Relaxed point defects in YInS3 (P212121)

Each is one defect in a periodic cell, named by the atoms that it adds and removes. Nearby atoms may have rearranged, and its site needn't be the most stable one. Unless it was free, the lattice is the bulk crystal's, which may come from another functional.

One interstitial In atom (In13S36Y12, charge +1), loosely relaxed in r2SCAN:
61
Lattice="6.515 7.0618 0 6.515 0 9.6183 6.515 -7.0618 -9.6183" pbc="T T T"
Y 8.068 -6.461 -7.334
S 10.219 -0.552 -7.317
S 9.621 -4.226 -6.825
Y 11.903 -2.808 -6.773
S 6.248 -4.928 -5.852
S 7.115 -1.263 -5.612
S 13.71 -1.155 -5.345
In 8.18 -3.584 -4.79
In 11.547 0.123 -4.688
S 3.944 -2.349 -4.246
S 10.401 -2.244 -4.173
S 9.468 1.393 -4.063
S 9.443 -5.745 -3.903
S 13.521 -3.068 -2.635
Y 8.493 -0.674 -2.586
S 7.101 -3.065 -2.517
Y 14.761 -0.629 -2.473
S 7.242 3.92 -2.479
S 5.974 0.391 -2.335
S 12.349 0.515 -2.339
Y 11.012 -4.193 -2.206
Y 11.08 2.886 -2.23
S 16.714 -2.024 -1.035
S 3.589 -2.13 -0.795
S 10.06 -2.071 -0.782
S 15.532 1.209 -0.587
S 9.069 1.267 -0.617
In 14.177 -4.094 -0.52
S 2.569 0.939 -0.47
In 8.076 -3.461 -0.098
In 17.867 -0.012 -0.052
In 8.061 3.642 0.008
In 4.919 -0.015 0.053
In 11.153 0.206 0.206
S 12.008 -4.686 0.479
S 13.16 -1.189 0.602
S 5.845 2.415 0.595
S 12.358 2.476 0.611
S 6.854 -1.378 0.875
S 6.785 5.705 0.921
In 15.43 -2.455 1.184
Y 14.269 0.814 2.114
Y 7.848 0.72 2.246
S 9.138 -3.915 2.306
S 9.152 3.151 2.355
Y 11.613 -2.75 2.463
S 4.005 -0.395 2.521
S 10.311 -0.346 2.569
Y 11.68 4.244 2.65
S 12.733 2.139 4.019
S 6.314 2.084 4.065
S 7.21 -1.167 4.267
In 14.772 3.541 4.681
In 8.339 3.443 4.8
In 11.529 -0.002 4.901
In 4.988 -0.011 4.96
S 10.501 4.678 5.372
S 9.57 1.419 5.788
Y 8.462 -0.74 7.001
S 6.002 0.517 7.288
Y 11.334 2.874 7.382

One interstitial In atom (In13S36Y12, charge +2, atomic moments summing to 0.7 μB), relaxed in r2SCAN:
61
Lattice="6.515 7.0618 0 6.515 0 9.6183 6.515 -7.0618 -9.6183" pbc="T T T"
Y 7.896 -6.424 -7.39
S 10.377 -0.375 -7.236
S 9.483 -4.212 -6.955
Y 11.877 -2.842 -6.862
S 6.168 -4.862 -5.745
S 7.104 -1.275 -5.652
S 13.641 -1.165 -5.434
In 8.142 -3.646 -4.725
In 11.513 0.092 -4.713
S 3.891 -2.3 -4.222
S 10.319 -2.284 -4.193
S 9.416 1.362 -4.089
S 9.394 -5.765 -3.924
S 13.368 -2.981 -2.755
Y 8.487 -0.693 -2.562
S 7.071 -3.054 -2.47
S 7.245 3.933 -2.476
Y 14.818 -0.683 -2.407
S 12.368 0.493 -2.35
Y 10.971 -4.218 -2.303
S 5.953 0.373 -2.344
Y 11.065 2.868 -2.309
In 14.417 -4.221 -1.014
S 3.631 -2.175 -0.78
S 10.129 -2.166 -0.751
S 16.331 -2.409 -0.706
S 15.694 1.185 -0.555
S 9.063 1.251 -0.647
S 2.578 0.839 -0.419
In 8.087 -3.475 -0.1
In 17.935 0.099 -0.015
In 8.092 3.611 -0.025
In 4.969 -0.045 0.052
In 11.186 0.178 0.083
S 12.582 -4.693 0.626
S 13.27 -1.216 0.553
S 5.901 2.366 0.611
S 12.448 2.409 0.639
S 6.731 5.642 0.831
S 6.908 -1.385 0.864
In 15.262 -2.167 1.639
Y 7.897 0.719 2.237
Y 14.248 0.886 2.207
S 9.184 -3.909 2.301
Y 11.643 -2.724 2.421
S 9.191 3.153 2.355
S 3.923 -0.405 2.491
S 10.415 -0.292 2.518
Y 11.697 4.267 2.567
S 6.306 2.094 4.04
S 12.689 2.244 4.077
S 7.186 -1.149 4.252
In 8.347 3.522 4.739
In 14.781 3.572 4.663
In 4.939 0.001 4.865
In 11.491 0.057 4.887
S 10.349 4.828 5.652
S 9.517 1.508 5.861
Y 8.486 -0.766 6.982
S 5.955 0.479 7.277
Y 11.375 2.869 7.448

S in place of one Y atom (In12S37Y11, charge +1), relaxed in r2SCAN:
60
Lattice="6.515 7.0618 0 6.515 0 9.6183 6.515 -7.0618 -9.6183" pbc="T T T"
S 9.156 -4.133 -7.256
S 10.421 -0.393 -7.152
Y 11.479 -2.959 -7.145
S 13.679 -1.259 -5.507
S 7.212 -1.197 -5.513
S 5.969 -4.6 -5.27
In 8.294 -3.647 -4.954
In 11.416 0.183 -4.876
S 10.472 -2.302 -4.289
S 3.782 -2.164 -4.226
S 9.415 1.489 -3.971
S 9.438 -5.74 -3.844
Y 8.485 -0.691 -2.701
S 7.296 -3.082 -2.45
S 13.704 -3.089 -2.488
S 5.982 0.444 -2.471
Y 11.368 2.949 -2.549
S 7.085 4.006 -2.451
S 12.412 0.386 -2.442
Y 11.15 -4.154 -2.192
Y 14.957 -0.686 -2.219
S 3.592 -2.249 -0.901
S 10.063 -2.074 -0.831
S 2.765 1.231 -0.797
S 16.769 -2.184 -0.595
S 9.016 0.979 -0.509
S 15.705 1.287 -0.477
In 4.846 -0.05 -0.237
In 8.161 3.309 -0.232
In 8.048 -3.384 0.022
In 11.371 0.045 -0.027
In 14.676 -3.645 0.088
In 17.943 0.203 0.206
S 12.318 -4.493 0.494
S 13.464 -1.301 0.635
S 5.92 2.293 0.584
S 12.407 2.362 0.589
S 7.018 5.672 0.886
S 6.571 -1.356 0.983
Y 7.863 0.693 2.25
Y 14.402 0.763 2.158
S 9.035 3.145 2.333
S 9.16 -3.843 2.354
S 3.511 -0.511 2.388
S 10.431 -0.338 2.403
S 7.982 6.731 2.435
Y 11.709 -2.72 2.518
Y 11.494 4.115 2.609
S 6.089 2.09 3.987
S 12.734 2.174 3.974
S 7.038 -1.149 4.235
In 14.693 3.587 4.738
In 11.55 0.021 4.757
In 8.157 3.353 4.828
In 4.959 -0.012 5.155
S 10.324 4.738 5.45
S 9.489 1.347 5.51
Y 8.441 -0.686 6.999
Y 11.12 2.85 7.349
S 5.966 0.462 7.442

S in place of one Y atom (In12S37Y11, charge +3), loosely relaxed in r2SCAN:
60
Lattice="6.515 7.0618 0 6.515 0 9.6183 6.515 -7.0618 -9.6183" pbc="T T T"
S 8.982 -4.137 -7.378
S 10.219 -0.575 -7.165
Y 11.508 -3.065 -7.079
S 13.537 -1.334 -6.156
S 7.114 -1.26 -5.477
S 5.908 -4.65 -5.282
In 11.447 0.067 -5.014
In 8.12 -3.716 -4.673
S 10.343 -2.457 -4.338
S 3.774 -2.205 -4.144
S 9.403 1.371 -4.103
S 9.421 -5.828 -3.936
S 13.523 -2.976 -2.65
Y 8.522 -0.731 -2.702
S 12.364 0.327 -2.528
S 6.031 0.473 -2.458
Y 11.213 2.821 -2.494
S 7.134 -3.06 -2.354
S 7.246 3.918 -2.365
Y 11.065 -4.241 -2.181
Y 14.912 -0.62 -2.246
S 3.592 -2.188 -0.794
S 10.075 -2.103 -0.846
S 16.647 -2.222 -0.649
S 9.126 1.105 -0.61
S 2.66 1.238 -0.628
S 15.723 1.268 -0.506
In 14.428 -3.464 -0.293
In 5.125 -0.219 -0.28
In 8.1 -3.482 0.017
In 11.338 0.034 0
In 8.184 3.401 0.022
In 17.901 0.133 0.346
S 12.299 -4.533 0.509
S 5.936 2.263 0.56
S 13.408 -1.279 0.673
S 12.436 2.3 0.68
S 6.797 -1.478 1.014
S 6.889 5.614 1.384
S 2.338 0.947 1.589
S 3.967 -0.053 2.189
Y 7.873 0.654 2.254
Y 14.318 0.751 2.279
S 9.195 -3.938 2.365
S 9.189 3.045 2.429
Y 11.691 -2.738 2.538
S 10.392 -0.352 2.497
Y 11.616 4.131 2.663
S 6.168 2.03 4.038
S 12.669 2.193 4.124
S 7.103 -1.174 4.287
In 14.759 3.539 4.7
In 11.458 0.005 4.841
In 8.185 3.399 4.796
In 5.047 -0.033 5.244
S 10.334 4.778 5.37
S 9.481 1.458 5.943
Y 8.419 -0.795 7.037
Y 11.315 2.978 7.388
S 5.96 0.374 7.564

S in place of one Y atom (In12S37Y11, charge -1), relaxed in r2SCAN:
60
Lattice="6.515 7.0618 0 6.515 0 9.6183 6.515 -7.0618 -9.6183" pbc="T T T"
S 9.172 -4.098 -7.242
S 10.375 -0.566 -7.153
S 8.721 -6.142 -7.124
Y 11.9 -2.823 -7.07
S 7.151 -1.249 -5.46
S 13.665 -1.264 -5.345
S 5.959 -4.69 -5.238
In 8.204 -3.659 -4.755
In 11.528 -0.027 -4.848
S 10.357 -2.378 -4.162
S 3.772 -2.23 -4.218
S 9.432 1.344 -4.102
S 9.48 -5.711 -3.824
Y 8.477 -0.693 -2.611
Y 14.838 -0.731 -2.468
S 5.961 0.435 -2.453
Y 11.215 2.834 -2.471
S 7.111 3.962 -2.537
S 13.62 -3.172 -2.413
S 7.148 -3.073 -2.383
S 12.349 0.355 -2.326
Y 11.108 -4.228 -2.086
S 3.61 -2.208 -0.894
S 16.581 -2.193 -0.805
S 10.035 -2.115 -0.759
S 2.802 1.256 -0.844
S 9.118 1.182 -0.618
S 15.666 1.139 -0.49
In 4.859 -0.051 -0.16
In 14.556 -3.699 -0.057
In 8.036 3.568 -0.137
In 8.052 -3.532 0.004
In 17.98 -0.076 0.13
In 11.334 0.025 0.065
S 12.272 -4.652 0.569
S 5.927 2.293 0.579
S 12.377 2.352 0.622
S 13.367 -1.405 0.779
S 6.939 5.655 0.831
S 6.72 -1.385 0.896
Y 7.867 0.74 2.204
Y 14.436 0.651 2.214
S 9.089 3.192 2.327
S 9.155 -3.941 2.361
S 10.366 -0.4 2.431
S 3.965 -0.088 2.413
Y 11.665 -2.815 2.562
Y 11.562 4.201 2.598
S 12.702 2.14 3.93
S 6.183 2.105 3.997
S 7.086 -1.181 4.164
In 14.685 3.522 4.732
In 11.498 0.009 4.786
In 8.127 3.502 4.816
In 4.975 0.002 5.014
S 10.388 4.71 5.33
S 9.442 1.36 5.474
Y 8.426 -0.685 7.002
S 5.941 0.423 7.336
Y 11.114 2.847 7.28

S in place of one Y atom (In12S37Y11, charge -3), relaxed in r2SCAN:
60
Lattice="6.515 7.0618 0 6.515 0 9.6183 6.515 -7.0618 -9.6183" pbc="T T T"
S 9.266 -3.612 -7.356
S 10.453 -0.299 -7.132
Y 11.749 -2.758 -7.029
S 7.147 -1.218 -5.457
S 5.977 -4.637 -5.222
S 13.523 -1.32 -5.208
In 8.33 -3.812 -5.069
In 11.481 0.047 -4.811
S 10.291 -2.371 -4.164
S 3.792 -2.215 -4.179
S 9.427 1.398 -4
S 9.496 -5.737 -3.857
Y 8.453 -0.745 -2.627
Y 14.78 -0.746 -2.529
S 7.105 3.961 -2.542
S 13.644 -3.212 -2.356
S 7.202 -3.122 -2.403
S 5.961 0.426 -2.42
Y 11.279 2.894 -2.428
S 12.317 0.375 -2.302
Y 11.109 -4.22 -2.124
S 3.593 -2.203 -0.857
S 16.537 -2.141 -0.896
S 10.066 -2.115 -0.773
S 2.808 1.235 -0.819
S 9.052 1.124 -0.564
S 15.646 1.155 -0.531
In 4.882 -0.022 -0.07
In 8.026 3.561 -0.132
In 14.601 -3.746 0.05
In 8.064 -3.513 -0.015
In 17.939 -0.061 0.067
In 11.297 0.049 0.097
S 12.265 -4.636 0.553
S 5.916 2.319 0.581
S 12.369 2.361 0.6
S 13.334 -1.352 0.749
S 6.793 5.595 0.799
S 6.787 -1.427 0.897
Y 7.836 0.746 2.193
Y 14.441 0.651 2.207
S 9.07 3.189 2.328
S 9.175 -3.934 2.362
S 4.094 -0.271 2.427
Y 11.693 -2.794 2.539
S 10.344 -0.399 2.464
S 2.21 0.265 2.526
Y 11.557 4.184 2.57
S 12.732 2.145 3.928
S 6.18 2.135 3.994
S 7.173 -1.162 4.209
In 14.708 3.539 4.726
In 11.529 0.019 4.801
In 8.116 3.486 4.837
In 4.987 -0.006 4.937
S 10.386 4.686 5.307
S 9.472 1.365 5.508
Y 8.427 -0.682 7.012
S 5.94 0.431 7.296
Y 11.104 2.849 7.314

S in place of one Y atom (In12S37Y11, charge -5), loosely relaxed in r2SCAN:
60
Lattice="6.515 7.0618 0 6.515 0 9.6183 6.515 -7.0618 -9.6183" pbc="T T T"
S 9.003 -4.099 -7.315
Y 11.418 -3.021 -7.311
S 10.366 -0.471 -7.104
S 7.134 -1.21 -5.501
S 5.922 -4.67 -5.242
S 13.885 -0.939 -5.101
In 8.226 -3.701 -4.945
In 11.567 -0.067 -4.859
S 3.832 -2.196 -4.291
S 10.313 -2.335 -4.182
S 9.426 1.351 -4.074
S 9.433 -5.616 -3.685
Y 8.369 -0.683 -2.642
Y 11.252 2.881 -2.581
S 7.181 -3.105 -2.452
S 5.832 0.366 -2.52
S 13.622 -3.146 -2.438
Y 14.771 -0.715 -2.384
S 12.286 0.385 -2.311
Y 11.15 -4.129 -2.125
S 3.501 -2.272 -1.108
S 2.63 1.254 -0.883
S 10.011 -2.071 -0.834
S 16.571 -2.227 -0.682
S 8.989 1.144 -0.624
S 15.643 1.145 -0.446
In 4.717 -0.149 -0.102
In 8.052 3.627 -0.052
In 14.499 -3.688 -0.019
In 8.094 -3.523 0.017
In 11.235 0.132 0.074
In 17.994 0.047 0.233
S 5.969 2.296 0.498
S 12.175 -4.521 0.557
S 13.31 -1.315 0.727
S 12.41 2.352 0.657
S 6.806 -1.505 0.864
S 6.756 5.584 1.014
S 9.709 6.033 2.106
Y 7.653 0.721 2.183
Y 14.4 0.701 2.194
S 9.231 2.973 2.291
S 9.235 -3.97 2.398
S 10.287 -0.405 2.405
Y 11.675 -2.739 2.602
S 4.617 0.284 2.749
Y 11.656 4.408 2.704
S 12.755 2.214 3.908
S 6.188 2.35 4.017
S 7.192 -1.159 4.282
In 8.171 3.731 4.539
In 11.448 0.152 4.699
In 14.726 3.53 4.787
In 4.909 -0.005 5.202
S 9.413 1.481 5.481
S 10.385 4.708 5.458
Y 8.419 -0.665 6.877
S 13.549 3.988 7.112
S 5.932 0.457 7.422
Y 11.062 2.785 7.382

S in place of one Y atom (In12S37Y11, charge +2, atomic moments summing to 0.7 μB), loosely relaxed in r2SCAN:
60
Lattice="6.515 7.0618 0 6.515 0 9.6183 6.515 -7.0618 -9.6183" pbc="T T T"
S 8.965 -4.224 -7.22
Y 11.455 -3.059 -7.186
S 10.205 -0.551 -7.155
S 8.788 -6.251 -7.108
S 13.426 -1.394 -6.151
S 7.135 -1.268 -5.542
S 5.919 -4.646 -5.263
In 11.403 0.085 -4.987
In 8.144 -3.698 -4.615
S 10.351 -2.409 -4.294
S 3.777 -2.207 -4.168
S 9.395 1.396 -4.064
S 9.397 -5.827 -3.809
Y 8.505 -0.701 -2.665
S 13.605 -3.069 -2.607
S 12.402 0.327 -2.53
S 6.006 0.464 -2.516
Y 11.225 2.841 -2.47
S 7.105 4.01 -2.381
S 7.133 -3.035 -2.338
Y 11.108 -4.238 -2.178
Y 14.923 -0.706 -2.086
S 2.849 1.229 -0.863
S 3.584 -2.182 -0.816
S 10.086 -2.112 -0.847
S 16.741 -2.337 -0.553
S 9.168 1.097 -0.622
S 15.745 1.291 -0.453
In 14.582 -3.74 -0.264
In 4.983 -0.064 -0.282
In 8.164 3.379 -0.12
In 11.407 -0.004 -0.049
In 8.095 -3.403 0.074
In 17.924 0.125 0.348
S 12.335 -4.543 0.498
S 13.514 -1.32 0.575
S 6.03 2.223 0.649
S 12.438 2.337 0.618
S 6.74 -1.351 0.953
S 6.915 5.684 1.395
Y 14.306 0.763 2.196
Y 7.922 0.702 2.34
S 9.167 3.135 2.324
S 9.176 -3.908 2.396
S 10.44 -0.379 2.379
S 4.052 -0.046 2.406
Y 11.72 -2.749 2.5
Y 11.606 4.192 2.596
S 6.096 2.101 4.059
S 12.664 2.229 4.057
S 7.033 -1.205 4.24
In 11.506 -0.017 4.737
In 8.152 3.455 4.709
In 14.715 3.552 4.771
In 5.016 -0.011 5.212
S 9.418 1.329 5.405
S 10.231 4.818 5.421
Y 8.466 -0.69 6.989
Y 11.133 2.85 7.193
S 5.96 0.372 7.551

S in place of one Y atom (In12S37Y11, charge -2, atomic moments summing to 0.7 μB), relaxed in r2SCAN:
60
Lattice="6.515 7.0618 0 6.515 0 9.6183 6.515 -7.0618 -9.6183" pbc="T T T"
S 9.233 -3.775 -7.3
S 8.678 -6.546 -7.072
S 10.429 -0.392 -7.143
Y 11.747 -2.823 -7.045
S 7.159 -1.216 -5.466
S 13.614 -1.298 -5.269
S 5.976 -4.647 -5.233
In 8.292 -3.712 -4.95
In 11.522 0.033 -4.849
S 10.35 -2.355 -4.166
S 3.786 -2.212 -4.205
S 9.443 1.389 -4.038
S 9.489 -5.715 -3.83
Y 8.474 -0.714 -2.633
Y 14.808 -0.734 -2.484
Y 11.277 2.885 -2.469
S 7.1 3.957 -2.537
S 13.657 -3.202 -2.374
S 7.207 -3.1 -2.42
S 5.96 0.424 -2.435
S 12.328 0.37 -2.327
Y 11.121 -4.218 -2.106
S 3.592 -2.217 -0.885
S 16.568 -2.158 -0.84
S 10.053 -2.11 -0.769
S 2.792 1.23 -0.827
S 9.056 1.134 -0.567
S 15.665 1.159 -0.51
In 4.855 -0.056 -0.121
In 8.018 3.539 -0.14
In 14.602 -3.716 0.039
In 8.058 -3.51 -0.015
In 17.982 -0.061 0.1
In 11.308 0.051 0.076
S 12.275 -4.632 0.556
S 5.893 2.276 0.585
S 12.368 2.367 0.597
S 13.348 -1.357 0.745
S 6.846 5.574 0.837
S 6.737 -1.41 0.907
Y 7.856 0.735 2.199
Y 14.442 0.664 2.193
S 9.08 3.18 2.328
S 9.163 -3.922 2.355
S 10.362 -0.393 2.449
S 3.99 -0.233 2.429
Y 11.687 -2.794 2.54
Y 11.55 4.185 2.591
S 12.725 2.144 3.92
S 6.169 2.102 3.991
S 7.131 -1.168 4.2
In 14.701 3.532 4.728
In 11.522 0.019 4.794
In 8.111 3.48 4.827
In 4.966 -0.014 4.988
S 10.389 4.684 5.323
S 9.462 1.366 5.494
Y 8.427 -0.69 6.995
S 5.945 0.425 7.32
Y 11.103 2.84 7.314

S in place of one In atom (In11S37Y12, charge +1), loosely relaxed in r2SCAN:
60
Lattice="6.515 7.0618 0 6.515 0 9.6183 6.515 -7.0618 -9.6183" pbc="T T T"
Y 7.946 -6.367 -7.42
S 9.262 -3.952 -7.415
S 10.384 -0.412 -7.156
Y 11.739 -2.825 -7.049
S 6.294 -4.874 -5.594
S 13.692 -1.164 -5.407
S 7.219 -1.194 -5.277
In 8.373 -3.493 -5.127
In 11.494 0.05 -4.792
S 3.944 -2.375 -4.194
S 10.424 -2.33 -4.185
S 9.461 -5.636 -4.011
S 9.503 1.396 -3.986
Y 8.425 -0.678 -2.63
Y 14.856 -0.645 -2.63
S 13.612 -3.104 -2.484
S 7.168 3.908 -2.469
S 12.345 0.342 -2.307
S 5.922 0.383 -2.316
Y 11.126 -4.242 -2.212
S 7.161 -3.188 -2.218
Y 11.066 2.774 -2.146
S 16.535 -2.047 -0.877
S 9.875 -2.267 -0.786
S 3.56 -2.136 -0.821
S 9.154 1.147 -0.589
S 2.631 1.197 -0.586
S 15.534 1.306 -0.582
S 7.936 -3.49 -0.294
In 14.546 -3.49 -0.116
In 4.847 -0.042 0.038
In 8.088 3.56 -0.031
In 11.322 -0.024 0.112
In 17.834 0 0.075
S 12.44 2.374 0.549
S 12.378 -4.733 0.613
S 5.913 2.341 0.584
S 6.859 -1.495 0.814
S 6.835 5.693 0.811
S 13.264 -1.431 0.906
Y 7.893 0.679 2.222
Y 14.401 0.725 2.236
S 9.076 -3.92 2.343
S 9.173 3.108 2.328
S 3.939 -0.42 2.454
S 10.398 -0.396 2.502
Y 11.515 -2.909 2.615
Y 11.702 4.188 2.601
S 6.23 2.146 3.986
S 12.722 2.096 4.008
S 7.165 -1.175 4.225
In 14.752 3.518 4.737
In 8.244 3.499 4.756
In 4.957 0.005 4.868
In 11.461 -0.009 4.9
S 10.432 4.695 5.376
S 9.476 1.385 5.685
Y 8.368 -0.683 7.065
S 5.858 0.402 7.296
Y 11.171 2.847 7.418

Y in place of one S atom (In12S35Y13, charge +1), relaxed in r2SCAN:
60
Lattice="6.515 7.0618 0 6.515 0 9.6183 6.515 -7.0618 -9.6183" pbc="T T T"
S 10.385 -0.367 -7.256
Y 7.908 -6.323 -7.248
S 9.12 -3.877 -7.182
Y 11.616 -2.802 -6.962
S 7.073 -1.055 -5.583
S 6.213 -4.87 -5.507
S 13.792 -1.17 -5.324
In 11.473 0.095 -4.9
In 8.251 -3.22 -4.798
S 10.634 -2.25 -4.336
S 9.285 1.268 -4.18
S 3.894 -2.412 -4.136
S 9.448 -5.696 -3.98
Y 15.107 -0.927 -2.661
Y 8.432 -0.794 -2.7
S 7.273 3.81 -2.461
Y 11.31 -4.212 -2.36
S 13.768 -3.206 -2.442
S 12.276 0.443 -2.444
Y 7.488 -4.732 -2.269
S 5.894 0.211 -2.335
Y 10.38 2.626 -2.116
S 10.326 -2.03 -1.011
S 16.699 -2.238 -0.805
S 15.681 1.096 -0.658
S 10.062 4.868 -0.669
S 2.632 1.165 -0.572
S 8.904 1.04 -0.549
In 14.647 -3.514 0.029
In 8.185 -2.967 0.001
In 17.933 -0.049 0.005
In 7.942 3.589 0.043
In 4.769 0.042 0.12
In 11.271 0.04 0.129
S 12.345 2.357 0.215
S 12.454 -4.739 0.631
S 13.367 -1.357 0.739
S 5.815 2.365 0.68
S 6.843 5.7 0.95
S 6.702 -1.255 1.063
Y 14.434 0.757 2.053
S 9.221 -3.879 2.2
S 9.096 3.085 2.336
Y 7.849 0.716 2.404
Y 11.511 4.18 2.418
S 10.337 -0.447 2.484
Y 11.76 -2.828 2.561
S 3.866 -0.385 2.569
S 12.727 2.213 3.793
S 6.148 2.164 4.125
S 7.269 -1.123 4.377
In 14.768 3.569 4.556
In 8.227 3.494 4.748
In 11.468 0.06 4.808
In 4.986 -0.09 4.92
S 10.494 4.611 5.407
S 9.521 1.387 5.669
Y 8.481 -0.754 7.047
S 5.96 0.356 7.297
Y 11.257 2.741 7.44

Y in place of one S atom (In12S35Y13, charge +3), loosely relaxed in r2SCAN:
60
Lattice="6.515 7.0618 0 6.515 0 9.6183 6.515 -7.0618 -9.6183" pbc="T T T"
S 10.309 -0.238 -7.391
S 9.112 -3.723 -7.3
Y 7.98 -6.252 -7.151
Y 11.625 -2.758 -7.09
Y 8.441 -0.971 -5.801
S 12.405 1.797 -5.475
S 13.698 -1.247 -5.368
In 7.532 -3.568 -4.668
S 10.379 -2.288 -4.481
S 9.318 -5.664 -4.367
S 3.873 -2.54 -4.231
In 11.707 -0.232 -4.119
S 9.37 0.961 -3.85
Y 15.078 -0.687 -2.78
Y 11.225 -4.197 -2.729
S 5.759 0.408 -2.483
S 13.697 -3.052 -2.404
S 7.102 3.868 -2.45
S 7.044 -2.99 -2.252
Y 11.143 2.788 -2.058
Y 8.19 -0.514 -1.88
S 12.673 0.439 -1.945
S 15.934 1.472 -1.014
S 10.322 -2.107 -0.935
S 16.573 -2.006 -0.87
S 3.563 -2.105 -0.83
S 2.641 1.251 -0.689
S 9.302 1.37 -0.411
In 18.017 0.049 -0.122
In 14.583 -3.469 -0.006
In 8.265 -3.251 -0.05
In 4.749 0.062 0.014
In 8.071 3.69 0.088
In 11.328 -0.051 0.334
S 12.39 2.481 0.562
S 6.929 -1.149 0.701
S 5.938 2.362 0.659
S 12.561 -4.819 0.811
S 6.884 5.788 0.914
Y 14.561 0.912 1.139
S 13.337 -1.435 1.408
S 8.97 -3.924 2.297
S 3.934 -0.442 2.412
Y 7.841 0.787 2.395
S 9.223 3.134 2.407
S 10.22 -0.628 2.52
Y 11.739 4.271 2.574
Y 11.48 -3.136 2.694
S 13.196 1.342 3.733
S 6.103 2.248 4.137
S 7.122 -1.352 4.159
In 8.234 3.542 4.748
In 4.99 -0.046 4.773
In 11.307 -0.023 4.755
In 14.683 3.191 4.941
S 10.512 4.63 5.334
S 9.388 1.34 5.535
Y 8.41 -0.746 6.999
S 5.946 0.446 7.152
Y 11.032 2.855 7.439

Y in place of one S atom (In12S35Y13, charge +5), loosely relaxed in r2SCAN:
60
Lattice="6.515 7.0618 0 6.515 0 9.6183 6.515 -7.0618 -9.6183" pbc="T T T"
Y 7.822 -6.429 -7.452
S 9.172 -4.043 -7.422
Y 11.668 -2.942 -7.162
S 10.708 -0.387 -7.133
S 13.887 -1.075 -5.302
In 8.547 -3.347 -5.185
S 7.158 -1.221 -5.178
S 6.281 -4.565 -4.754
In 11.612 -0.15 -4.682
S 10.736 -2.527 -4.365
S 3.764 -2.208 -4.273
S 9.441 1.229 -4.336
S 9.465 -5.607 -3.879
Y 15.185 -0.97 -2.613
Y 8.113 -0.333 -2.619
S 13.637 -3.11 -2.455
S 7.367 3.725 -2.531
S 5.597 0.283 -2.426
Y 10.531 2.825 -2.426
Y 7.522 -4.808 -2.216
Y 11.267 -4.29 -2.164
S 12.333 0.228 -2.24
S 9.114 -2.657 -1.604
S 3.567 -2.1 -0.84
S 16.66 -2.282 -0.697
S 2.445 1.16 -0.572
S 9.242 1.155 -0.618
S 15.613 1.016 -0.502
In 14.476 -3.508 -0.084
In 17.897 -0.076 -0.019
In 4.606 0.124 0.123
S 12.441 2.711 0.079
In 8.177 3.594 0.054
In 11.561 0.304 0.258
S 5.958 2.299 0.508
In 8.175 -3.171 0.59
S 12.368 -4.713 0.793
S 6.743 -1.186 0.76
S 6.845 5.608 0.809
S 13.318 -1.359 1.015
Y 7.868 0.749 2.218
S 9.238 3.093 2.333
S 10.366 -0.469 2.375
S 9.367 -4.065 2.452
S 3.805 -0.342 2.52
Y 14.725 0.468 2.501
Y 11.613 4.369 2.5
Y 11.794 -2.798 2.896
S 12.755 2.115 3.648
S 6.219 2.123 3.955
S 7.126 -1.155 4.131
In 14.619 3.616 4.632
In 11.299 0.258 4.687
In 8.21 3.532 4.681
In 4.972 0.021 4.856
S 10.486 4.703 5.384
S 9.398 1.505 5.688
Y 8.417 -0.703 7.008
S 5.9 0.34 7.268
Y 11.259 2.858 7.403

Y in place of one S atom (In12S35Y13, charge +2, atomic moments summing to 0.7 μB), loosely relaxed in r2SCAN:
60
Lattice="6.515 7.0618 0 6.515 0 9.6183 6.515 -7.0618 -9.6183" pbc="T T T"
Y 7.926 -6.32 -7.252
S 9.065 -3.843 -7.171
S 10.404 -0.377 -7.243
Y 11.581 -2.828 -6.978
S 6.226 -4.884 -5.486
S 7.038 -1.042 -5.529
S 13.834 -1.14 -5.302
In 11.497 0.072 -4.903
In 8.257 -3.234 -4.743
S 10.651 -2.254 -4.352
S 9.305 1.283 -4.197
S 3.859 -2.368 -4.135
S 9.458 -5.673 -3.941
Y 8.307 -0.693 -2.766
Y 15.149 -0.927 -2.649
Y 11.368 -4.231 -2.411
S 13.789 -3.184 -2.448
S 5.813 0.247 -2.372
S 12.304 0.457 -2.423
S 7.243 3.841 -2.447
Y 7.551 -4.719 -2.155
Y 10.429 2.661 -2.185
S 10.086 -2.138 -1.125
S 16.703 -2.237 -0.747
S 8.958 1.066 -0.608
S 15.692 1.075 -0.58
S 2.599 1.169 -0.559
S 10.094 4.851 -0.644
In 14.623 -3.51 0.016
In 11.252 0.002 0.034
In 17.975 -0.04 0.031
In 4.751 0.066 0.082
In 7.969 3.602 0.053
S 12.445 2.4 0.217
In 8.359 -3.119 0.361
S 12.423 -4.706 0.618
S 13.294 -1.359 0.724
S 5.854 2.331 0.684
S 6.763 -1.295 0.878
S 6.856 5.681 0.982
Y 14.43 0.69 2.103
Y 7.78 0.709 2.341
S 9.119 3.037 2.326
Y 11.509 4.198 2.284
S 9.333 -4.008 2.404
S 10.291 -0.485 2.394
S 3.913 -0.369 2.538
Y 11.817 -2.821 2.623
S 12.697 2.238 3.738
S 6.139 2.174 4.139
S 7.259 -1.12 4.317
In 11.385 0.127 4.703
In 8.228 3.522 4.705
In 14.685 3.575 4.661
In 4.999 -0.103 4.914
S 10.484 4.637 5.422
S 9.483 1.419 5.659
Y 8.495 -0.734 7.045
S 5.961 0.332 7.299
Y 11.216 2.776 7.43
